Relaxed crystal structures

HfTi2N4 (Cmcm), relaxed in r2SCAN:
{"group": "Cmcm", "cell": {"a": 2.963, "b": 9.745, "c": 9.97}, "sites": [["Hf", "4c", 0, 0.1157, 0.25], ["Ti", "8f", 0, 0.3684, 0.0707], ["N", "4a", 0, 0, 0], ["N", "4c", 0, 0.4595, 0.25], ["N", "8f", 0, 0.2688, 0.6186]]}

HfTi2N4 (Cmcm), relaxed in r2SCANh:
{"group": "Cmcm", "cell": {"a": 2.958, "b": 9.723, "c": 9.95}, "sites": [["Hf", "4c", 0, 0.1151, 0.25], ["Ti", "8f", 0, 0.3681, 0.0705], ["N", "4a", 0, 0, 0], ["N", "4c", 0, 0.4596, 0.25], ["N", "8f", 0, 0.2685, 0.6181]]}

BaHf4N6 (Cmcm), relaxed in r2SCAN:
{"group": "Cmcm", "cell": {"a": 3.228, "b": 10.766, "c": 17.15}, "sites": [["Ba", "4c", 0, 0.1504, 0.25], ["Hf", "8f", 0, 0.1019, 0.6364], ["Hf", "8f", 0, 0.369, 0.5451], ["N", "4a", 0, 0, 0], ["N", "4c", 0, 0.8457, 0.25], ["N", "8f", 0, 0.2634, 0.0783], ["N", "8f", 0, 0.4766, 0.6432]]}

CaHf4N6 (Cmcm), relaxed in r2SCAN:
{"group": "Cmcm", "cell": {"a": 3.177, "b": 10.59, "c": 16.545}, "sites": [["Ca", "4c", 0, 0.1526, 0.25], ["Hf", "8f", 0, 0.103, 0.641], ["Hf", "8f", 0, 0.3683, 0.5484], ["N", "4a", 0, 0, 0], ["N", "4c", 0, 0.8158, 0.25], ["N", "8f", 0, 0.2659, 0.0791], ["N", "8f", 0, 0.4727, 0.6539]]}
